Relaxed structures: GaAs0.3125Sb0.6875/AlAs on In0.25Ga0.75As(001)

Each layer is strained to the substrate's lattice, and an alloy is one quasirandom cell.

Bulk GaAs0.3125Sb0.6875, strained in its (001) plane (5 As, 16 Ga and 11 Sb atoms), relaxed in r2SCAN+rVV10:
32
Lattice="8.1459 0 0 0 8.1459 0 0 0 12.2929" pbc="T T T"
Ga 4.075 4.071 0.81
Ga 8.144 4.086 0.785
Ga 3.958 0.001 0.885
Ga 0.109 8.13 0.863
Sb 2.021 4.084 2.371
Sb 6.126 4.092 2.381
As 2.017 8.122 2.394
Sb 6.122 8.13 2.384
Ga 1.954 1.947 3.839
Ga 6.214 2.051 3.948
Ga 2.031 6.184 3.921
Ga 6.109 6.098 4.026
As 0.046 2.042 5.375
Sb 4.049 2.039 5.377
As 0.031 6.109 5.378
As 4.038 6.101 5.379
Ga 0.009 0.001 6.749
Ga 0.09 4.08 6.818
Ga 4.073 8.049 6.829
Ga 3.971 4.162 6.896
As 2.015 4.094 8.362
Sb 6.12 4.09 8.39
Sb 2.021 8.136 8.375
Sb 6.132 8.132 8.372
Ga 2.036 2.138 9.85
Ga 2.02 6.016 9.872
Ga 6.105 2.019 9.969
Ga 6.121 6.13 9.993
Sb 0.036 2.028 11.522
Sb 4.032 2.029 11.524
Sb 0.039 6.118 11.524
Sb 4.032 6.117 11.526

A superlattice of the two layers (24 Al, 33 As, 24 Ga and 15 Sb atoms), relaxed in r2SCAN:
96
Lattice="8.1459 0 0 0 8.1459 0 0 0 35.1748" pbc="T T T"
Ga 0.002 4.1 0.72
Ga 4.07 4.069 0.765
Ga 0.068 8.117 0.845
Ga 3.995 8.145 0.88
Sb 2.015 4.085 2.335
Sb 6.131 4.097 2.343
As 2.013 8.117 2.352
Sb 6.124 8.126 2.412
Ga 1.953 1.945 3.809
Ga 6.219 2.068 3.938
Ga 2.03 6.182 3.895
Ga 6.109 6.082 4.023
As 0.052 2.045 5.367
Sb 4.046 2.041 5.363
As 0.035 6.103 5.372
As 4.032 6.095 5.374
Ga 0.012 0.001 6.745
Ga 0.089 4.078 6.825
Ga 4.071 8.049 6.825
Ga 3.969 4.157 6.898
As 2.015 4.093 8.371
Sb 6.117 4.088 8.403
Sb 2.023 8.137 8.384
Sb 6.131 8.129 8.376
Ga 2.034 2.142 9.868
Ga 2.023 6.014 9.886
Ga 6.104 2.014 9.987
Ga 6.12 6.132 10.013
Sb 0.037 2.031 11.548
Sb 0.043 6.113 11.545
Sb 4.029 2.034 11.55
Sb 4.03 6.112 11.554
Ga 4.079 4.07 13.149
Ga 8.138 4.088 13.119
Ga 3.945 0.002 13.204
Ga 0.12 8.126 13.179
Sb 2.018 4.084 14.715
Sb 6.127 4.094 14.736
As 2.015 8.123 14.735
Sb 6.122 8.131 14.678
Ga 1.948 1.946 16.195
Ga 6.217 2.021 16.275
Ga 2.031 6.184 16.277
Ga 6.109 6.134 16.353
As 0.029 2.015 17.737
Sb 4.061 2.018 17.72
As 0.016 6.132 17.733
As 4.053 6.136 17.735
Al 0.021 4.08 19.121
Al 4.055 4.173 19.206
Al 0.005 8.14 19.161
Al 4.072 8.053 19.251
As 2.015 4.093 20.588
As 6.132 4.091 20.552
As 2.015 8.129 20.604
As 6.134 8.128 20.596
Al 2.035 2.04 21.975
Al 6.112 2.046 21.962
Al 2.014 6.108 22.011
Al 6.135 6.101 21.996
As 4.077 2.04 23.369
As 8.144 2.041 23.376
As 4.078 6.106 23.376
As 8.144 6.106 23.42
Al 4.076 0.001 24.775
Al 8.144 0.009 24.791
Al 0 4.064 24.794
Al 4.075 4.072 24.778
As 2.041 0.003 26.184
As 6.106 0.003 26.184
As 2.041 4.07 26.182
As 6.107 4.07 26.183
Al 2.039 2.04 27.586
Al 6.108 2.038 27.583
Al 2.038 6.106 27.582
Al 6.109 6.108 27.58
As 4.076 2.042 28.981
As 8.144 2.042 28.982
As 4.075 6.104 28.982
As 8.144 6.104 28.982
Al 0 0 30.372
Al 4.074 0.003 30.367
Al 4.08 4.07 30.39
Al 8.139 4.072 30.394
As 2.041 0.004 31.761
As 6.106 0.004 31.764
As 2.04 4.069 31.78
As 6.106 4.069 31.814
Al 2.035 2.028 33.174
Al 6.108 2.009 33.199
Al 2.049 6.117 33.156
Al 6.098 6.135 33.183
As 0.014 6.141 34.531
As 0.012 2.006 34.581
As 4.058 2.006 34.586
As 4.06 6.136 34.584
